Relaxed structures from a DFT study of gaseous Ru(CO)(PF3); name: carbonyl(trifluorophosphine)ruthenium

They can include metastable forms and fragments. An ion may have rearranged or come apart. Learned potentials proposed many of the starting structures.

The neutral form of Ru(CO)(PF3) (1 C, 3 F, 1 O, 1 P and 1 Ru atoms, singlet), relaxed in ωB97X-D3(BJ):
7
pbc="F F F"
Ru -0.517 0.968 -1.298
C -0.138 -0.741 -1.655
O 0.096 -1.839 -1.916
F -0.133 1.671 1.712
P -0.001 0.51 0.658
F 1.444 0.036 1.038
F -0.752 -0.606 1.461

The cation of Ru(CO)(PF3) (1 C, 3 F, 1 O, 1 P and 1 Ru atoms, charge +1, doublet), relaxed in ωB97X-D3(BJ):
7
pbc="F F F"
Ru -0.531 0.99 -1.28
C -0.116 -0.768 -1.702
O 0.137 -1.837 -1.962
F -0.114 1.68 1.737
P 0.005 0.505 0.756
F 1.436 0.015 1
F -0.816 -0.586 1.451

The anion of Ru(CO)(PF3) (1 C, 3 F, 1 O, 1 P and 1 Ru atoms, charge -1, doublet), relaxed in ωB97X-D3(BJ):
7
pbc="F F F"
Ru -0.48 0.512 -1.304
C -0.052 -1.13 -2.026
O 0.291 -2.226 -2.258
F -0.261 1.956 1.864
P -0.105 0.76 0.741
F 1.398 0.44 1.243
F -0.791 -0.312 1.739
